Relaxed surfaces of Sc2SnSbBa2 (P4/nmm)

Miller indices refer to the conventional cell with roughly a = 4.8 Å, c = 17.4 Å. A slab's termination, or an adsorbate's site, needn't be the most stable one. Unless it was free, the lattice is the bulk crystal's, which may come from another functional.

A (001) slab (8 Ba, 4 Sb, 8 Sc and 4 Sn atoms, net moment 0.1 μB), relaxed in r2SCAN+rVV10:
24
Lattice="4.7774 0 0 0 4.7774 0 0 0 48.1473" pbc="T T F"
Ba 3.583 3.583 7.875
Sb 1.194 1.194 9.06
Sc 3.583 1.194 10.979
Sc 1.194 3.583 10.979
Sn 3.583 3.583 12.836
Ba 1.194 1.194 14.013
Ba 3.583 3.583 16.666
Sn 1.194 1.194 17.865
Sc 3.583 1.194 19.705
Sc 1.194 3.583 19.705
Sb 3.583 3.583 21.605
Ba 1.194 1.194 22.801
Ba 3.583 3.583 25.347
Sb 1.194 1.194 26.542
Sc 3.583 1.194 28.443
Sc 1.194 3.583 28.443
Sn 3.583 3.583 30.282
Ba 1.194 1.194 31.482
Ba 3.583 3.583 34.134
Sn 1.194 1.194 35.311
Sc 3.583 1.194 37.168
Sc 1.194 3.583 37.168
Sb 3.583 3.583 39.087
Ba 1.194 1.194 40.272

A (111) slab (32 Ba, 16 Sb, 32 Sc and 16 Sn atoms), relaxed in r2SCAN+rVV10 with the first 32 atoms held:
96
Lattice="6.7563 0 0 0 35.5398 0 0 0 28.5825" pbc="T T F"
Sn 0 14.339 12.155
Sn 3.378 32.109 12.155
Ba 3.378 15.528 12.385
Ba 0 33.298 12.385
Ba 3.378 0.316 12.881
Ba 0 18.086 12.881
Sn 0 1.504 13.111
Sn 3.378 19.274 13.111
Sc 1.689 12.214 13.464
Sc 5.067 12.214 13.464
Sc 1.689 29.984 13.464
Sc 5.067 29.984 13.464
Sb 3.378 5.178 13.822
Sb 0 22.948 13.822
Ba 0 6.352 14.049
Ba 3.378 24.121 14.049
Ba 3.378 8.85 14.533
Ba 0 26.619 14.533
Sb 0 10.023 14.76
Sb 3.378 27.793 14.76
Sc 1.689 2.987 15.118
Sc 5.067 2.987 15.118
Sc 1.689 20.757 15.118
Sc 5.067 20.757 15.118
Sn 3.378 13.697 15.472
Sn 0 31.467 15.472
Ba 0 14.885 15.702
Ba 3.378 32.655 15.702
Ba 3.378 17.443 16.197
Ba 0 35.213 16.197
Sn 3.378 0.862 16.427
Sn 0 18.632 16.427
Ba 3.378 11.809 7.31
Ba 0 29.579 7.31
Sb 0 11.858 8.236
Sb 3.378 29.628 8.236
Ba 0 15.731 8.6
Ba 3.378 33.501 8.6
Sc 1.752 4.188 8.819
Sc 5.004 4.188 8.819
Sc 1.626 21.958 8.819
Sc 5.13 21.958 8.819
Sn 3.378 14.923 8.919
Sn 0 32.693 8.919
Ba 0 0.826 9.469
Ba 3.378 18.596 9.469
Sn 3.378 1.89 9.716
Sn 0 19.66 9.716
Sc 1.734 12.917 10.303
Sc 5.023 12.917 10.303
Sc 1.644 30.687 10.303
Sc 5.112 30.687 10.303
Sb 0 5.843 10.589
Sb 3.378 23.613 10.589
Ba 3.378 6.97 10.706
Ba 0 24.74 10.706
Ba 0 9.553 11.014
Ba 3.378 27.323 11.014
Sb 3.378 10.648 11.425
Sb 0 28.418 11.425
Sc 1.722 3.577 11.789
Sc 5.035 3.577 11.789
Sc 1.657 21.347 11.789
Sc 5.1 21.347 11.789
Sc 1.657 11.624 16.794
Sc 5.1 11.624 16.794
Sc 1.722 29.394 16.794
Sc 5.035 29.394 16.794
Sb 0 4.553 17.158
Sb 3.378 22.323 17.158
Ba 3.378 5.648 17.568
Ba 0 23.418 17.568
Ba 0 8.231 17.877
Ba 3.378 26.001 17.877
Sb 3.378 9.358 17.993
Sb 0 27.128 17.993
Sc 1.644 2.284 18.279
Sc 5.112 2.284 18.279
Sc 1.734 20.054 18.279
Sc 5.023 20.054 18.279
Sn 0 13.311 18.867
Sn 3.378 31.081 18.867
Ba 3.378 14.375 19.114
Ba 0 32.145 19.114
Sn 0 0.278 19.663
Sn 3.378 18.048 19.663
Sc 1.626 11.013 19.763
Sc 5.13 11.013 19.763
Sc 1.752 28.782 19.763
Sc 5.004 28.782 19.763
Ba 0 17.24 19.983
Ba 3.378 35.01 19.983
Sb 3.378 3.343 20.347
Sb 0 21.113 20.347
Ba 0 3.392 21.272
Ba 3.378 21.162 21.272

A (201) slab (24 Ba, 12 Sb, 24 Sc and 12 Sn atoms), relaxed in r2SCAN+rVV10:
72
Lattice="4.7774 0 0 0 35.2172 0 0 0 29.6546" pbc="T T F"
Ba 1.194 10.414 7.887
Sb 3.583 29.025 7.984
Sc 1.194 30.52 8.291
Ba 3.583 33.608 8.474
Sc 3.583 13.292 8.584
Sn 1.194 14.88 8.822
Ba 1.194 18.635 8.841
Sn 3.583 1.945 9.545
Ba 3.583 6.38 9.576
Sc 3.583 21.768 9.654
Ba 1.194 27.032 9.748
Sc 1.194 3.505 9.79
Sb 1.194 23.379 9.936
Sb 3.583 10.909 10.479
Sc 3.583 30.238 10.665
Sn 1.194 32.092 10.76
Sc 1.194 12.743 10.876
Ba 3.583 15.711 11.292
Sn 3.583 19.396 11.429
Ba 1.194 0.43 11.668
Sc 1.194 21.166 11.957
Sc 3.583 3.449 12.119
Sb 1.194 5.347 12.222
Ba 3.583 24.253 12.388
Ba 1.194 9.103 12.454
Sb 3.583 27.864 12.531
Sc 1.194 29.784 12.817
Sc 3.583 12.258 13.19
Ba 3.583 32.832 13.353
Sn 1.194 14.062 13.512
Ba 1.194 17.794 13.652
Sn 3.583 1.367 14.231
Sc 3.583 20.808 14.167
Sc 1.194 3.203 14.481
Sb 1.194 22.716 14.596
Ba 3.583 6.213 14.761
Ba 1.194 26.411 14.895
Sb 3.583 9.909 15.058
Sc 3.583 29.42 15.173
Sn 1.194 31.256 15.426
Sc 1.194 11.817 15.488
Ba 3.583 14.831 16.002
Sn 3.583 18.563 16.142
Ba 1.194 35.008 16.303
Sc 1.194 20.368 16.465
Sc 3.583 2.84 16.838
Sb 1.194 4.759 17.124
Ba 3.583 23.522 17.202
Ba 1.194 8.372 17.268
Sb 3.583 27.276 17.433
Sc 1.194 29.173 17.537
Sc 3.583 11.459 17.698
Ba 3.583 32.191 17.988
Sn 1.194 13.23 18.225
Ba 1.194 16.915 18.36
Sc 3.583 19.884 18.778
Sn 3.583 0.531 18.896
Sc 1.194 2.386 18.99
Sb 1.194 21.718 19.177
Sb 3.583 9.246 19.719
Ba 3.583 5.592 19.908
Sc 3.583 29.118 19.867
Sc 1.194 10.858 20.001
Ba 1.194 26.242 20.079
Sn 1.194 30.68 20.111
Ba 3.583 13.994 20.81
Sn 3.583 17.745 20.831
Sc 1.194 19.332 21.069
Ba 1.194 34.233 21.184
Sc 3.583 2.105 21.365
Sb 1.194 3.6 21.674
Ba 3.583 22.207 21.773

A (001) slab (8 Ba, 4 Sb, 8 Sc and 4 Sn atoms), relaxed in r2SCAN+rVV10:
24
Lattice="4.7774 0 0 0 4.7774 0 0 0 48.0863" pbc="T T F"
Ba 3.583 3.583 7.866
Sn 1.194 1.194 9.127
Sc 3.583 1.194 10.95
Sc 1.194 3.583 10.95
Sb 3.583 3.583 12.853
Ba 1.194 1.194 14.036
Ba 3.583 3.583 16.591
Sb 1.194 1.194 17.783
Sc 3.583 1.194 19.684
Sc 1.194 3.583 19.684
Sn 3.583 3.583 21.522
Ba 1.194 1.194 22.723
Ba 3.583 3.583 25.364
Sn 1.194 1.194 26.564
Sc 3.583 1.194 28.402
Sc 1.194 3.583 28.402
Sb 3.583 3.583 30.303
Ba 1.194 1.194 31.495
Ba 3.583 3.583 34.051
Sb 1.194 1.194 35.233
Sc 3.583 1.194 37.136
Sc 1.194 3.583 37.136
Sn 3.583 3.583 38.959
Ba 1.194 1.194 40.221

A (113) slab (32 Ba, 16 Sb, 32 Sc and 16 Sn atoms), relaxed in r2SCAN+rVV10 with the first 40 atoms held:
96
Lattice="6.7563 0 0 0 40.3517 0 0 0 27.0882" pbc="T T F"
Sc 1.689 13.02 11.358
Sc 5.067 13.02 11.358
Ba 3.378 16.504 11.429
Sc 1.689 33.196 11.358
Sc 5.067 33.196 11.358
Ba 0 36.68 11.429
Sb 0 10.525 11.863
Sb 3.378 30.701 11.863
Sb 0 4.56 12.304
Sb 3.378 24.736 12.304
Ba 0 18.757 12.738
Ba 3.378 38.933 12.738
Sc 1.689 2.066 12.809
Sc 5.067 2.066 12.809
Sc 1.689 22.241 12.809
Sc 5.067 22.241 12.809
Ba 3.378 5.594 12.905
Ba 0 25.77 12.905
Sn 3.378 19.804 13.346
Sn 0 39.98 13.346
Sn 3.378 13.76 13.742
Sn 0 33.936 13.742
Ba 0 7.794 14.183
Ba 3.378 27.97 14.183
Sc 1.689 11.323 14.28
Sc 5.067 11.323 14.28
Sc 1.689 31.499 14.28
Sc 5.067 31.499 14.28
Ba 0 14.807 14.35
Ba 3.378 34.983 14.35
Sb 3.378 8.828 14.784
Sb 0 29.004 14.784
Sb 3.378 2.863 15.226
Sb 0 23.039 15.226
Sc 1.689 0.369 15.73
Sc 5.067 0.369 15.73
Ba 3.378 17.06 15.659
Sc 1.689 20.545 15.73
Sc 5.067 20.545 15.73
Ba 0 37.236 15.659
Sn 3.378 17.081 8.005
Sn 0 37.257 8.005
Ba 0 18.14 8.162
Ba 3.378 38.316 8.162
Ba 0 11.284 8.291
Ba 3.378 31.459 8.291
Sc 1.713 14.756 8.586
Sc 5.043 14.756 8.586
Sc 1.665 34.932 8.586
Sc 5.092 34.932 8.586
Sb 3.378 12.285 8.945
Sb 0 32.461 8.945
Sb 3.378 6.016 9.467
Ba 0 6.959 9.502
Sb 0 26.192 9.467
Ba 3.378 27.135 9.502
Ba 0 0.2 9.73
Ba 3.378 20.376 9.73
Sc 1.697 3.664 10.047
Sc 5.06 3.664 10.047
Sc 1.682 23.84 10.047
Sc 5.075 23.84 10.047
Sn 3.378 1.234 10.343
Sn 0 21.41 10.343
Sn 0 15.508 10.863
Sn 3.378 35.684 10.863
Ba 3.378 9.426 11.041
Ba 0 29.602 11.041
Ba 0 3.962 16.048
Ba 3.378 24.138 16.048
Sn 0 18.056 16.226
Sn 3.378 38.232 16.226
Sn 0 12.154 16.745
Sn 3.378 32.33 16.745
Sc 1.682 9.724 17.042
Sc 5.075 9.724 17.042
Sc 1.697 29.9 17.042
Sc 5.06 29.9 17.042
Ba 3.378 13.188 17.358
Ba 0 33.364 17.358
Ba 3.378 6.43 17.586
Sb 0 7.373 17.621
Ba 0 26.606 17.586
Sb 3.378 27.549 17.621
Sb 0 1.103 18.144
Sb 3.378 21.279 18.144
Sc 1.713 18.808 18.502
Sc 5.043 18.808 18.502
Sc 1.665 38.984 18.502
Sc 5.092 38.984 18.502
Ba 3.378 2.105 18.798
Ba 0 22.281 18.798
Ba 0 15.424 18.927
Ba 3.378 35.6 18.927
Sn 3.378 16.484 19.083
Sn 0 36.659 19.083

A (112) slab (32 Ba, 16 Sb, 32 Sc and 16 Sn atoms), relaxed in r2SCAN+rVV10:
96
Lattice="6.7563 0 0 0 37.4169 0 0 0 27.0659" pbc="T T F"
Ba 3.378 16.75 8.034
Ba 3.378 35.458 8.034
Sb 3.378 6.476 8.103
Sb 3.378 25.184 8.103
Ba 0 7.484 8.195
Sn 0 15.745 8.169
Ba 0 26.193 8.195
Sn 0 34.453 8.169
Sc 1.694 4.189 8.968
Sc 5.062 4.189 8.968
Sc 1.694 22.897 8.968
Sc 5.062 22.897 8.968
Ba 0 0.638 9.087
Sc 1.663 13.522 9.076
Sc 5.093 13.522 9.076
Ba 0 19.346 9.087
Sc 1.663 32.23 9.076
Sc 5.093 32.23 9.076
Ba 3.378 9.983 9.281
Ba 3.378 28.691 9.281
Sn 3.378 1.787 9.528
Sn 3.378 20.495 9.528
Sb 0 11.062 9.728
Sb 0 29.77 9.728
Sb 0 5.341 11.157
Sn 3.378 14.613 11.219
Sb 0 24.049 11.157
Sn 3.378 33.321 11.219
Ba 3.378 6.383 11.59
Ba 3.378 25.091 11.59
Ba 0 15.704 11.657
Ba 0 34.412 11.657
Sc 1.705 2.888 11.88
Sc 5.051 2.888 11.88
Sc 1.705 21.596 11.88
Sc 5.051 21.596 11.88
Sc 1.686 12.245 12.058
Sc 5.071 12.245 12.058
Sc 1.686 30.954 12.058
Sc 5.071 30.954 12.058
Ba 3.378 18.138 12.238
Ba 3.378 36.847 12.238
Ba 0 8.744 12.388
Ba 0 27.452 12.388
Sn 0 0.572 12.724
Sn 0 19.28 12.724
Sb 3.378 9.852 12.847
Sb 3.378 28.561 12.847
Sb 3.378 3.976 14.219
Sb 3.378 22.685 14.219
Sn 0 13.257 14.342
Sn 0 31.965 14.342
Ba 0 5.084 14.678
Ba 0 23.793 14.678
Ba 3.378 14.399 14.828
Ba 3.378 33.107 14.828
Sc 1.686 1.583 15.008
Sc 5.071 1.583 15.008
Sc 1.686 20.292 15.008
Sc 5.071 20.292 15.008
Sc 1.705 10.941 15.186
Sc 5.051 10.941 15.186
Sc 1.705 29.649 15.186
Sc 5.051 29.649 15.186
Ba 0 16.833 15.408
Ba 0 35.542 15.408
Ba 3.378 7.446 15.476
Ba 3.378 26.154 15.476
Sn 3.378 17.924 15.847
Sn 3.378 36.633 15.847
Sb 0 8.487 15.909
Sb 0 27.196 15.909
Sb 0 2.766 17.337
Sb 0 21.475 17.337
Sn 3.378 12.042 17.538
Sn 3.378 30.75 17.538
Ba 3.378 3.846 17.785
Ba 3.378 22.554 17.785
Sc 1.663 0.307 17.99
Sc 5.093 0.307 17.99
Ba 0 13.191 17.978
Sc 1.663 19.015 17.99
Sc 5.093 19.015 17.99
Ba 0 31.899 17.978
Sc 1.694 9.64 18.098
Sc 5.062 9.64 18.098
Sc 1.694 28.348 18.098
Sc 5.062 28.348 18.098
Ba 0 6.344 18.871
Sn 0 16.792 18.897
Ba 0 25.053 18.871
Sn 0 35.5 18.897
Sb 3.378 7.353 18.963
Ba 3.378 15.787 19.032
Sb 3.378 26.061 18.963
Ba 3.378 34.496 19.032

A (102) slab (24 Ba, 12 Sb, 24 Sc and 12 Sn atoms), relaxed in r2SCAN+rVV10 with the first 24 atoms held:
72
Lattice="4.7774 0 0 0 39.7821 0 0 0 27.7643" pbc="T T F"
Ba 1.194 0.569 12.105
Ba 1.194 10.488 12.09
Ba 1.194 20.46 12.105
Ba 1.194 30.379 12.09
Ba 3.583 17.027 12.948
Ba 3.583 36.918 12.948
Ba 3.583 7.109 12.963
Ba 3.583 27 12.963
Sc 3.583 3.243 13.569
Sc 3.583 13.206 13.579
Sc 3.583 23.134 13.569
Sc 3.583 33.097 13.579
Sb 1.194 4.912 14.484
Sn 1.194 14.818 14.462
Sb 1.194 24.803 14.484
Sn 1.194 34.709 14.462
Sn 3.583 0.483 14.781
Sb 3.583 10.389 14.76
Sn 3.583 20.374 14.781
Sb 3.583 30.28 14.76
Sc 1.194 2.095 15.664
Sc 1.194 12.059 15.674
Sc 1.194 21.986 15.664
Sc 1.194 31.95 15.674
Ba 1.194 3.235 7.919
Ba 1.194 13.21 7.907
Ba 1.194 23.126 7.919
Ba 1.194 33.101 7.907
Ba 3.583 19.239 8.536
Ba 3.583 39.13 8.536
Ba 3.583 9.38 8.72
Ba 3.583 29.271 8.72
Sc 3.583 5.515 9.706
Sc 3.583 15.494 9.678
Sc 3.583 25.406 9.706
Sc 3.583 35.385 9.678
Sn 1.194 17.121 10.161
Sn 1.194 37.012 10.161
Sb 1.194 7.179 10.259
Sb 1.194 27.07 10.259
Sn 3.583 2.684 10.536
Sn 3.583 22.575 10.536
Sb 3.583 12.652 10.592
Sb 3.583 32.543 10.592
Sc 1.194 4.329 11.532
Sc 1.194 14.348 11.542
Sc 1.194 24.22 11.532
Sc 1.194 34.239 11.542
Ba 1.194 8.154 16.161
Ba 1.194 18.051 16.226
Ba 1.194 28.045 16.161
Ba 1.194 37.942 16.226
Ba 3.583 4.672 17.509
Ba 3.583 24.563 17.509
Ba 3.583 14.598 17.608
Ba 3.583 34.489 17.608
Sc 3.583 0.849 17.718
Sc 3.583 10.756 17.723
Sc 3.583 20.74 17.718
Sc 3.583 30.647 17.723
Sb 1.194 2.323 18.616
Sn 1.194 12.108 18.599
Sb 1.194 22.214 18.616
Sn 1.194 31.999 18.599
Sb 3.583 7.975 18.807
Sb 3.583 27.866 18.807
Sn 3.583 18.016 18.853
Sn 3.583 37.907 18.853
Sc 1.194 9.394 19.542
Sc 1.194 29.285 19.542
Sc 1.194 19.416 19.58
Sc 1.194 39.307 19.58

A (203) slab (24 Ba, 12 Sb, 24 Sc and 12 Sn atoms), relaxed in r2SCAN+rVV10 with the first 28 atoms held:
72
Lattice="4.7774 0 0 0 37.7206 0 0 0 29.1838" pbc="T T F"
Ba 1.194 6.976 12.319
Sc 1.194 0.848 12.384
Ba 3.583 13.571 12.446
Sc 3.583 19.708 12.384
Sb 3.583 26.943 12.773
Sb 1.194 21.47 13.108
Ba 1.194 34.841 13.436
Sc 3.583 9.844 13.497
Sc 1.194 28.704 13.497
Ba 3.583 3.715 13.562
Sn 3.583 17.101 13.896
Sn 1.194 11.543 14.195
Ba 1.194 24.929 14.529
Sc 1.194 18.801 14.594
Sc 3.583 37.661 14.594
Ba 3.583 31.524 14.655
Sb 3.583 7.175 14.983
Sb 1.194 1.702 15.317
Ba 1.194 15.073 15.645
Sc 1.194 8.936 15.706
Sc 3.583 27.796 15.706
Ba 3.583 21.668 15.772
Sn 3.583 35.054 16.105
Sn 1.194 29.496 16.405
Ba 1.194 5.161 16.738
Sc 3.583 17.893 16.803
Sc 1.194 36.754 16.803
Ba 3.583 11.756 16.865
Ba 1.194 9.285 7.843
Sc 3.583 21.901 8.271
Sb 3.583 29.152 8.548
Sb 1.194 23.402 8.831
Ba 1.194 37.155 8.895
Ba 3.583 5.532 9.078
Sc 1.194 30.48 9.235
Sc 3.583 11.773 9.292
Sn 3.583 19.29 9.486
Sn 1.194 13.241 9.842
Ba 1.194 26.832 9.8
Ba 3.583 33.29 10.018
Sc 1.194 20.746 10.207
Sc 3.583 1.82 10.479
Sb 3.583 9.008 10.555
Sb 1.194 3.534 10.843
Ba 1.194 16.926 10.761
Sc 1.194 10.716 11.369
Ba 3.583 23.53 11.475
Sc 3.583 29.646 11.464
Sn 3.583 36.806 11.606
Sn 1.194 31.42 12.007
Sb 3.583 25.032 17.12
Sb 1.194 19.697 17.526
Sc 3.583 8.102 17.835
Sc 1.194 26.86 17.776
Ba 1.194 32.906 17.813
Ba 3.583 1.865 18.372
Sn 3.583 15.271 18.443
Sn 1.194 9.746 18.676
Sc 1.194 16.946 18.735
Sc 3.583 35.783 18.976
Ba 1.194 23.185 19.212
Sb 3.583 5.468 19.296
Ba 3.583 29.586 19.558
Sb 1.194 37.366 19.703
Sc 1.194 6.969 19.864
Sc 3.583 25.889 19.981
Ba 1.194 13.364 20.307
Ba 3.583 19.345 20.302
Sn 3.583 33.202 20.415
Sn 1.194 27.144 20.668
Sc 1.194 34.683 20.97
Ba 3.583 9.533 21.324

A (223) slab (32 Ba, 16 Sb, 32 Sc and 16 Sn atoms), relaxed in r2SCAN+rVV10:
96
Lattice="6.7563 0 0 3.3782 36.3337 0 0 0 28.531" pbc="T T F"
Ba 3.378 3.457 7.964
Sb 3.378 25.09 8.04
Ba 6.756 26.049 7.962
Sc 5.121 32.086 8.474
Sc 8.392 32.086 8.474
Sn 6.756 3.74 8.735
Ba 3.378 16.752 8.741
Ba 3.378 28.707 8.807
Sn 6.756 15.74 8.933
Sc 5.071 22.894 9.124
Sc 8.441 22.894 9.124
Sb 6.756 29.675 9.176
Ba 6.756 7.22 9.368
Ba 6.756 19.391 9.567
Sb 3.378 6.573 9.897
Sn 3.378 20.564 9.905
Sc 1.668 13.621 10.048
Sc 5.089 13.621 10.048
Sn 3.378 33.593 10.329
Ba 3.378 10.123 10.599
Ba 6.756 34.696 10.583
Sb 6.756 11.238 10.926
Sc 1.68 4.373 10.983
Sc 5.076 4.373 10.983
Ba 6.756 0.981 11.109
Sb 6.756 24.251 11.2
Sc 5.098 31.259 11.354
Sc 8.415 31.259 11.354
Ba 3.378 25.326 11.513
Sn 3.378 2.033 11.692
Ba 6.756 27.736 12.041
Sn 3.378 14.901 12.086
Sc 5.05 21.881 12.149
Sc 8.463 21.881 12.149
Ba 6.756 16.024 12.424
Sb 3.378 28.951 12.367
Ba 3.378 18.483 12.825
Sb 6.756 5.644 13.055
Sc 1.685 12.63 13.145
Sc 5.071 12.63 13.145
Sn 6.756 19.66 13.203
Ba 3.378 6.731 13.401
Sn 6.756 32.562 13.554
Ba 6.756 9.165 13.777
Ba 3.378 33.706 13.916
Sc 1.688 3.209 13.966
Sc 5.068 3.209 13.966
Sb 3.378 10.312 14.148
Sb 3.378 23.198 14.381
Sc 5.067 30.301 14.563
Sc 8.446 30.301 14.563
Ba 6.756 36.137 14.614
Ba 6.756 24.345 14.751
Sn 6.756 0.948 14.975
Ba 3.378 26.778 15.128
Sn 6.756 13.851 15.326
Sc 5.072 20.88 15.383
Sc 8.441 20.88 15.383
Sb 6.756 27.867 15.47
Ba 3.378 15.027 15.703
Ba 6.756 17.486 16.104
Sb 3.378 4.559 16.161
Sc 1.706 11.63 16.379
Sc 5.05 11.63 16.379
Sn 3.378 18.609 16.442
Ba 6.756 5.773 16.485
Sn 3.378 31.473 16.838
Ba 3.378 8.185 17.016
Sc 1.659 2.251 17.174
Sc 5.098 2.251 17.174
Sb 6.756 9.259 17.329
Ba 6.756 32.526 17.422
Sc 5.078 29.132 17.547
Sc 8.434 29.132 17.547
Sb 6.756 22.272 17.603
Ba 3.378 23.388 17.93
Ba 3.378 35.147 17.946
Sn 6.756 36.25 18.2
Sc 5.088 19.889 18.48
Sc 8.424 19.889 18.48
Sn 3.378 12.947 18.624
Sb 3.378 26.935 18.633
Ba 6.756 14.12 18.962
Ba 6.756 26.289 19.181
Sb 6.756 3.836 19.351
Sc 1.685 10.616 19.404
Sc 5.071 10.616 19.404
Sn 6.756 17.77 19.595
Ba 3.378 4.804 19.721
Ba 3.378 16.758 19.788
Sn 6.756 29.769 19.796
Sc 1.635 1.424 20.055
Sc 5.121 1.424 20.055
Sb 3.378 8.42 20.488
Ba 6.756 7.461 20.565
Ba 3.378 30.049 20.565

A (221) slab (32 Ba, 16 Sb, 32 Sc and 16 Sn atoms, net moment 0.1 μB), relaxed in r2SCAN+rVV10 with the first 36 atoms held:
96
Lattice="6.7563 0 0 3.3782 35.0549 0 0 0 29.0045" pbc="T T F"
Ba 3.378 18.173 12.106
Sn 6.756 19.378 12.223
Sc 1.689 3.68 12.4
Sc 5.067 3.68 12.4
Sb 3.378 23.102 12.583
Ba 6.756 24.292 12.698
Ba 3.378 26.825 12.944
Sb 6.756 28.015 13.059
Sc 1.689 12.383 13.242
Sc 5.067 12.383 13.242
Sn 3.378 31.739 13.419
Ba 6.756 32.944 13.536
Ba 6.756 0.483 13.787
Sn 3.378 1.688 13.904
Sc 5.067 21.044 14.081
Sc 8.445 21.044 14.081
Sb 6.756 5.412 14.264
Ba 3.378 6.602 14.38
Ba 6.756 9.135 14.625
Sb 3.378 10.325 14.74
Sc 5.067 29.747 14.924
Sc 8.445 29.747 14.924
Sn 6.756 14.049 15.101
Ba 3.378 15.254 15.217
Ba 6.756 17.847 15.468
Sn 3.378 19.053 15.585
Sc 1.689 3.354 15.762
Sc 5.067 3.354 15.762
Sb 6.756 22.777 15.946
Ba 3.378 23.967 16.061
Ba 6.756 26.499 16.306
Sb 3.378 27.69 16.421
Sc 1.689 12.057 16.605
Sc 5.067 12.057 16.605
Sn 6.756 31.414 16.782
Ba 3.378 32.619 16.899
Ba 6.756 11.774 7.096
Sb 3.378 11.82 8.05
Ba 3.378 15.732 8.183
Ba 6.756 18.87 8.5
Sc 5.141 30.198 8.519
Sc 8.371 30.198 8.519
Sn 6.756 14.97 8.558
Ba 3.378 23.76 8.781
Sn 3.378 19.811 8.952
Sc 1.619 4.097 9.368
Sc 5.137 4.097 9.368
Sb 6.756 23.224 9.355
Ba 6.756 26.988 9.552
Sb 3.378 28.125 9.748
Sc 1.633 12.988 10.045
Sc 5.123 12.988 10.045
Ba 3.378 33.232 10.04
Sn 6.756 32.154 10.051
Ba 3.378 0.844 10.3
Sn 6.756 1.91 10.514
Sc 5.038 21.306 10.824
Sc 8.475 21.306 10.824
Sb 3.378 5.872 10.995
Ba 6.756 6.991 11.028
Ba 3.378 9.628 10.963
Sb 6.756 10.738 11.3
Sc 5.074 30.049 11.549
Sc 8.438 30.049 11.549
Sn 3.378 14.494 11.828
Ba 6.756 15.742 11.947
Ba 6.756 35.05 17.057
Sn 6.756 1.243 17.177
Sc 5.074 20.743 17.455
Sc 8.438 20.743 17.455
Sb 3.378 4.999 17.705
Ba 6.756 6.109 18.041
Ba 3.378 8.746 17.976
Sb 6.756 9.865 18.009
Sc 5.038 29.486 18.181
Sc 8.475 29.486 18.181
Sn 3.378 13.827 18.491
Ba 6.756 14.893 18.705
Sc 1.745 2.749 18.959
Sc 5.011 2.749 18.959
Ba 3.378 17.56 18.964
Sn 6.756 18.638 18.954
Sb 3.378 22.666 19.257
Ba 6.756 23.804 19.452
Sc 1.759 11.64 19.636
Sc 4.997 11.64 19.636
Sb 6.756 27.568 19.65
Sn 3.378 30.98 20.053
Ba 3.378 27.032 20.223
Sn 3.378 0.767 20.447
Sc 5.141 20.593 20.486
Sc 8.371 20.593 20.486
Ba 6.756 31.922 20.505
Ba 0 0.005 20.821
Sb 6.756 3.917 20.954
Ba 3.378 3.963 21.909

A (101) slab (24 Ba, 12 Sb, 24 Sc and 12 Sn atoms), relaxed in r2SCAN+rVV10 with the first 24 atoms held:
72
Lattice="4.7774 0 0 0 36.1763 0 0 0 28.9433" pbc="T T F"
Ba 1.194 9.325 12.508
Ba 1.194 27.413 12.508
Sn 3.583 1.478 12.836
Sn 3.583 19.566 12.836
Sc 1.194 3.25 13.321
Sc 3.583 12.314 13.326
Sc 1.194 21.338 13.321
Sc 3.583 30.402 13.326
Sn 1.194 14.087 13.812
Sn 1.194 32.175 13.812
Ba 3.583 6.24 14.14
Ba 3.583 24.328 14.14
Ba 1.194 17.767 14.82
Ba 1.194 35.856 14.82
Sb 3.583 9.847 15.127
Sb 3.583 27.935 15.127
Sc 3.583 2.619 15.625
Sc 1.194 11.683 15.63
Sc 3.583 20.708 15.625
Sc 1.194 29.771 15.63
Sb 1.194 4.456 16.128
Sb 1.194 22.544 16.128
Ba 3.583 14.624 16.435
Ba 3.583 32.712 16.435
Ba 1.194 11.193 7.762
Ba 1.194 29.281 7.762
Sn 3.583 3.211 8.33
Sn 3.583 21.3 8.33
Sc 1.194 4.544 8.855
Sc 1.194 22.632 8.855
Sc 3.583 13.768 8.95
Sc 3.583 31.856 8.95
Ba 3.583 7.317 9.146
Ba 3.583 25.405 9.146
Sn 1.194 15.271 9.295
Sn 1.194 33.359 9.295
Ba 1.194 0.959 9.739
Ba 1.194 19.047 9.739
Sb 3.583 11.139 10.501
Sb 3.583 29.227 10.501
Sc 1.194 12.945 11.118
Sc 1.194 31.033 11.118
Sc 3.583 3.913 11.155
Sc 3.583 22.001 11.155
Sb 1.194 5.815 11.559
Sb 1.194 23.903 11.559
Ba 3.583 15.973 11.839
Ba 3.583 34.062 11.839
Ba 1.194 8.002 16.987
Ba 1.194 26.09 16.987
Sn 3.583 0.127 17.448
Sn 3.583 18.216 17.448
Sc 1.194 1.943 17.758
Sc 3.583 11.098 17.822
Sc 1.194 20.031 17.758
Sc 3.583 29.187 17.822
Sn 1.194 12.816 18.506
Sn 1.194 30.904 18.506
Ba 3.583 4.989 19.052
Ba 3.583 23.077 19.052
Sb 3.583 8.604 19.514
Sb 3.583 26.693 19.514
Ba 1.194 16.609 19.749
Ba 1.194 34.697 19.749
Sc 1.194 10.147 19.925
Sc 1.194 28.236 19.925
Sc 3.583 1.434 20.082
Sc 3.583 19.522 20.082
Sb 1.194 2.85 20.573
Sb 1.194 20.938 20.573
Ba 3.583 12.762 21.156
Ba 3.583 30.85 21.156
